Relaxed surfaces of SrBaTeSe (R3m)

Miller indices refer to the conventional cell with roughly a = 4.7 Å, c = 23.1 Å. A slab's termination, or an adsorbate's site, needn't be the most stable one. Unless it was free, the lattice is the bulk crystal's, which may come from another functional.

A (10-14) slab (5 Ba, 5 Se, 5 Sr and 5 Te atoms), relaxed in r2SCAN+rVV10 with the first 4 atoms held:
20
Lattice="4.6818 0 0 0 9.396 0 0 0 29.197" pbc="T T F"
Ba 0 4.886 14.532
Se 2.341 7.215 14.546
Sr 0 0 14.665
Te 2.341 2.353 14.662
Ba 0 0.216 7.917
Te 2.341 7.061 7.907
Se 2.341 2.564 7.995
Sr 0 4.726 8.154
Ba 2.341 2.545 11.233
Se 0 4.891 11.249
Te 0 0.012 11.32
Sr 2.341 7.062 11.299
Se 0 0.147 17.896
Te 0 4.687 17.931
Ba 2.341 7.223 17.892
Sr 2.341 2.32 17.985
Se 2.341 2.473 21.119
Ba 0 0.171 21.175
Sr 0 4.634 21.153
Te 2.341 7.013 21.393

A (11-20) slab (7 Ba, 7 Se, 7 Sr and 7 Te atoms), relaxed in r2SCAN+rVV10:
28
Lattice="8.1091 0 0 2.703 7.685 0 0 0 29.8455" pbc="T T F"
Te 2.647 1.899 7.737
Ba 5.485 4.11 7.937
Se 8.152 5.971 8.07
Sr 10.746 7.677 8.178
Sr 4.029 0.032 10.139
Te 6.705 1.992 10.242
Ba 9.499 4.008 10.154
Se 4.083 5.928 10.195
Te 2.708 1.906 12.589
Ba 5.412 4.103 12.614
Se 8.125 5.966 12.582
Sr 10.794 7.679 12.603
Te 6.758 1.932 14.923
Ba 9.461 4.068 14.923
Se 4.043 5.985 14.923
Sr 6.777 7.675 14.923
Ba 5.412 4.103 17.231
Sr 10.794 7.679 17.243
Te 2.708 1.906 17.256
Se 8.125 5.966 17.263
Te 6.705 1.992 19.604
Sr 4.029 0.032 19.706
Ba 9.499 4.008 19.691
Se 4.083 5.928 19.65
Sr 10.746 7.677 21.667
Se 8.152 5.971 21.775
Ba 5.485 4.11 21.909
Te 2.647 1.899 22.108

A (10-17) slab (12 Ba, 12 Se, 12 Sr and 12 Te atoms), relaxed in r2SCAN+rVV10 with the first 22 atoms held:
48
Lattice="9.3636 0 0 -2.3409 12.1886 0 0 0 31.1385" pbc="T T F"
Se 0 3.764 12.393
Se 4.682 3.764 12.393
Ba 2.341 1.518 13.013
Ba 7.023 1.518 13.013
Te 2.341 11.305 13.826
Te 7.023 11.305 13.826
Sr 0 9.042 14.469
Sr 4.682 9.042 14.469
Se 2.341 6.911 14.949
Se 7.023 6.911 14.949
Ba 0 4.666 15.569
Ba 4.682 4.666 15.569
Te 2.341 2.264 16.383
Te 7.023 2.264 16.383
Sr 0 0 17.026
Sr 4.682 0 17.026
Se 0 10.058 17.505
Se 4.682 10.058 17.505
Ba 2.341 7.813 18.126
Ba 7.023 7.813 18.126
Te 0 5.411 18.939
Te 4.682 5.411 18.939
Ba -0.003 6.821 8.011
Te 2.357 4.789 8.624
Te 7.007 4.785 8.625
Sr 0.007 2.684 9.496
Sr 4.677 2.719 9.466
Se 2.347 0.556 9.905
Se 7.016 0.599 9.904
Ba 2.389 10.599 10.534
Ba 6.974 10.598 10.538
Te 0 8.154 11.093
Te 4.682 8.183 11.235
Sr 2.391 5.881 11.811
Sr 6.972 5.879 11.81
Sr 2.275 3.126 19.641
Sr 7.087 3.127 19.643
Se -0.005 0.929 19.981
Se 4.688 1.002 20.219
Ba -0.048 10.934 20.621
Ba 4.736 10.916 20.627
Te 7.061 8.606 21.587
Te 2.308 8.664 21.592
Sr 4.672 6.367 21.99
Sr 0.001 6.146 22.081
Se 2.448 4.285 22.538
Se 6.91 4.288 22.539
Ba 4.683 2.362 23.108

A (21-34) slab (7 Ba, 7 Se, 7 Sr and 7 Te atoms), relaxed in r2SCAN+rVV10 with the first 12 atoms held:
28
Lattice="8.1465 0 0 2.6907 12.0912 0 0 0 24.7452" pbc="T T F"
Sr 0 0 10.921
Se 6.976 2.98 10.868
Ba 5.635 5.997 10.862
Te 4.059 9.067 10.92
Se 8.322 7.212 12.349
Ba 6.981 10.23 12.343
Te 2.714 1.209 12.401
Sr 1.345 4.233 12.402
Ba 5.635 2.372 13.824
Se 9.667 11.445 13.83
Te 4.059 5.442 13.882
Sr 2.691 8.465 13.883
Te 1.361 0.629 7.889
Ba 5.757 9.619 8.007
Se 7.115 6.644 8.085
Sr 8.31 3.746 8.229
Ba 4.2 1.712 9.391
Te 2.817 4.882 9.41
Se 8.268 10.797 9.486
Sr 9.437 7.834 9.59
Se 8.305 3.576 15.175
Sr 1.453 0.69 15.258
Ba 6.985 6.601 15.256
Te 5.379 9.684 15.429
Sr 2.485 4.791 16.577
Se 9.545 7.74 16.617
Ba 8.239 10.757 16.685
Te 4.03 1.848 16.904
